Relaxed surfaces of YPbBiO6 (P312)

Miller indices refer to the conventional cell with roughly a = 5.6 Å, c = 4.7 Å. A slab's termination, or an adsorbate's site, needn't be the most stable one. Unless it was free, the lattice is the bulk crystal's, which may come from another functional.

A (0001) slab (6 Bi, 36 O, 6 Pb and 6 Y atoms), relaxed in r2SCAN:
54
Lattice="5.5392 0 0 0 9.5941 0 0 0 29.8425" pbc="T T F"
O 2.179 0.027 8.807
O 4.476 1.799 8.781
O 1.733 2.943 8.831
O 1.623 6.651 8.838
O 4.491 7.746 8.803
O 4.683 4.832 8.929
Y 0.038 9.573 9.063
Bi 2.786 1.674 9.988
Pb 0.012 3.273 9.97
Bi 5.518 6.326 9.985
Pb 2.76 7.902 10.04
O 3.867 0.053 10.94
O 0.873 1.384 10.959
O 0.754 8.159 10.974
O 3.709 3.086 11.235
O 0.904 4.86 11.239
O 3.787 6.456 11.265
Y 2.793 4.786 12.445
Y 5.52 0.015 12.566
O 1.95 0.046 13.743
O 1.827 3.08 13.745
O 4.526 1.648 13.787
O 4.694 4.844 13.787
O 1.771 6.461 13.753
O 4.626 7.921 13.794
Bi 2.758 1.601 14.932
Pb 5.538 3.201 14.914
Bi 0.012 6.398 14.91
Pb 2.771 7.998 14.929
O 3.683 3.124 16.049
O 3.614 0.047 16.055
O 0.998 1.664 16.09
O 0.819 4.843 16.1
O 3.783 6.445 16.055
O 0.943 7.877 16.097
Y 2.788 4.812 17.277
Y 5.516 9.583 17.398
O 1.866 0.063 18.604
O 4.522 1.659 18.578
O 4.6 7.883 18.607
O 2.015 3.362 18.869
O 4.441 4.85 18.902
O 1.896 6.181 18.884
Pb 0.009 3.105 19.803
Bi 2.791 1.529 19.857
Bi 5.522 6.471 19.854
Pb 2.757 8.07 19.873
Y 2.732 4.776 20.779
O 3.626 0.035 20.914
O 1.146 1.853 21.004
O 3.817 2.949 21.04
O 0.59 4.824 21.035
O 1.037 7.74 21.011
O 3.833 6.596 21.062

A (2-1-12) slab (6 Bi, 36 O, 6 Pb and 6 Y atoms), relaxed in r2SCAN:
54
Lattice="7.3608 0 0 0 9.5941 0 0 0 27.2635" pbc="T T F"
O 6.515 9.558 7.782
O 1.669 1.551 8.736
O 1.595 8.036 8.754
Y 3.092 0.007 9.138
Pb 7.035 1.57 9.119
Bi 6.993 8.108 9.168
O 4.8 1.692 9.325
O 4.835 7.924 9.281
O 4.277 4.744 9.46
O 6.918 6.339 10.267
O 6.843 3.309 10.354
O 6.967 9.565 10.646
Bi 4.714 3.216 10.746
Pb 4.713 6.364 10.728
Y 1.046 4.795 11.055
O 2.606 3.163 11.196
O 2.556 6.467 11.251
O 2.603 9.546 11.305
O 4.939 4.75 12.225
O 4.827 1.726 12.277
O 4.778 7.898 12.335
Pb 2.692 1.627 12.684
Bi 2.704 7.964 12.69
Y 6.307 0.005 12.796
O 0.609 7.947 13.022
O 0.538 1.694 13.067
O 0.472 4.756 13.163
O 2.853 9.553 14.1
O 2.716 3.15 14.241
O 2.786 6.491 14.196
Y 4.379 4.802 14.467
Bi 0.621 3.166 14.574
Pb 0.633 6.424 14.579
O 5.908 3.101 14.929
O 5.858 6.523 14.986
O 5.746 9.547 15.038
O 0.769 1.67 16.013
O 0.721 4.749 15.958
O 0.719 7.96 16.067
Y 2.278 9.592 16.208
Pb 5.972 1.567 16.535
Bi 5.972 8.013 16.518
O 3.719 4.768 16.618
O 3.842 8.106 16.909
O 3.767 1.542 16.997
O 6.409 9.541 17.803
O 5.885 6.489 17.939
O 5.851 3.127 17.982
Bi 3.693 3.311 18.095
Y 0.232 4.804 18.125
Pb 3.65 6.367 18.145
O 1.729 3.239 18.509
O 1.655 6.348 18.527
O 4.171 4.761 19.481

A (11-22) slab (6 Bi, 36 O, 6 Pb and 6 Y atoms), relaxed in r2SCAN:
54
Lattice="7.3608 0 0 0 9.5941 0 0 0 25.018" pbc="T T F"
O 5.857 0.095 7.506
O 5.507 2.781 7.665
O 4.909 7.238 7.803
O 1.232 0.05 7.864
Pb 6.997 7.984 8.039
O 0.881 6.445 8.053
Bi 7.187 1.652 8.17
O 1.105 3.16 8.212
Y 3.537 9.322 8.192
O 3.412 4.844 9.339
O 3.414 1.442 9.53
Pb 4.806 3.176 9.604
Y 1.12 4.897 9.596
Bi 4.741 6.43 9.726
O 3.149 7.874 9.68
O 6.167 4.894 9.851
O 6.388 1.567 10.074
O 6.189 7.975 10.085
O 1.348 3.108 11.229
O 1.323 0.03 11.29
O 1.155 6.438 11.449
Bi 2.761 1.555 11.554
O 4.208 3.086 11.69
Y 6.399 9.544 11.692
O 4.21 6.402 11.761
Pb 2.683 7.961 11.771
O 4.114 9.587 11.969
O 6.571 4.79 13.049
Pb 0.642 3.164 13.247
O 6.475 1.605 13.257
Y 4.286 4.747 13.326
O 6.477 7.883 13.328
Bi 0.563 6.352 13.464
O 2.169 1.641 13.569
O 2.002 4.827 13.728
O 1.976 7.905 13.789
O 4.496 3.178 14.933
O 4.297 6.364 14.944
O 4.519 0.097 15.167
Bi 5.944 1.632 15.292
O 0.176 3.077 15.338
Y 2.205 0.1 15.422
Pb 5.88 7.973 15.414
O 7.271 6.239 15.488
O 7.274 0.046 15.679
Y 7.148 4.525 16.826
Bi 3.499 6.449 16.848
O 2.219 7.957 16.806
O 2.443 1.648 16.965
Pb 3.689 3.187 16.979
O 5.776 2.441 17.215
O 2.092 4.848 17.154
O 5.178 7.578 17.353
O 4.829 4.892 17.512

A (0001) slab (10 Bi, 60 O, 10 Pb and 10 Y atoms), relaxed in r2SCAN with the first 32 atoms held:
90
Lattice="5.5392 0 0 0 9.5941 0 0 0 39.5376" pbc="T T F"
O 3.622 0.045 16.065
O 0.997 1.638 16.065
O 3.689 3.114 16.065
O 0.852 4.842 16.065
O 3.767 6.435 16.065
O 0.92 7.911 16.065
Y 0 0 17.345
Y 2.77 4.797 17.345
O 1.917 0.045 18.625
O 4.542 1.638 18.625
O 1.85 3.114 18.625
O 4.687 4.842 18.625
O 1.772 6.435 18.625
O 4.619 7.911 18.625
Bi 2.77 1.599 19.769
Pb 0 3.198 19.769
Bi 0 6.396 19.769
Pb 2.77 7.995 19.769
O 3.622 0.045 20.912
O 0.997 1.638 20.912
O 3.689 3.114 20.912
O 0.852 4.842 20.912
O 3.767 6.435 20.912
O 0.92 7.911 20.912
Y 0 0 22.193
Y 2.77 4.797 22.193
O 1.917 0.045 23.473
O 4.542 1.638 23.473
O 1.85 3.114 23.473
O 4.687 4.842 23.473
O 1.772 6.435 23.473
O 4.619 7.911 23.473
O 2.18 0.026 8.813
O 4.477 1.796 8.787
O 1.731 2.942 8.839
O 1.622 6.657 8.837
O 4.488 7.745 8.803
O 4.683 4.824 8.927
Y 0.038 9.57 9.064
Bi 2.787 1.673 9.993
Pb 0.011 3.269 9.98
Bi 5.516 6.322 9.979
Pb 2.76 7.901 10.047
O 3.869 0.05 10.945
O 0.874 1.382 10.966
O 0.753 8.156 10.976
O 3.706 3.085 11.242
O 0.901 4.861 11.24
O 3.787 6.451 11.263
Y 2.787 4.789 12.449
Y 5.526 0.007 12.569
O 1.969 0.044 13.738
O 1.828 3.075 13.743
O 1.757 6.47 13.745
O 4.536 1.647 13.789
O 4.684 4.841 13.789
O 4.617 7.912 13.791
Bi 2.767 1.602 14.926
Pb 0.001 3.205 14.917
Bi 0.002 6.393 14.914
Pb 2.769 7.99 14.928
Bi 2.767 1.596 24.624
Pb 0.001 3.192 24.61
Bi 0.002 6.4 24.612
Pb 2.769 8.002 24.621
O 3.625 0.044 25.748
O 3.692 3.115 25.746
O 3.773 6.444 25.749
O 1.013 1.673 25.792
O 0.8 4.841 25.8
O 0.942 7.872 25.794
Y 2.783 4.804 26.968
Y 5.522 9.586 27.089
O 1.869 0.064 28.298
O 4.522 1.654 28.275
O 4.603 7.882 28.296
O 2.016 3.359 28.562
O 4.439 4.847 28.592
O 1.896 6.179 28.571
Pb 0.01 3.104 29.491
Bi 5.522 6.47 29.545
Bi 2.793 1.525 29.559
Pb 2.759 8.066 29.558
Y 2.732 4.773 30.473
O 3.625 0.027 30.61
O 1.147 1.859 30.701
O 3.82 2.948 30.735
O 0.589 4.823 30.725
O 1.038 7.739 30.699
O 3.832 6.593 30.751
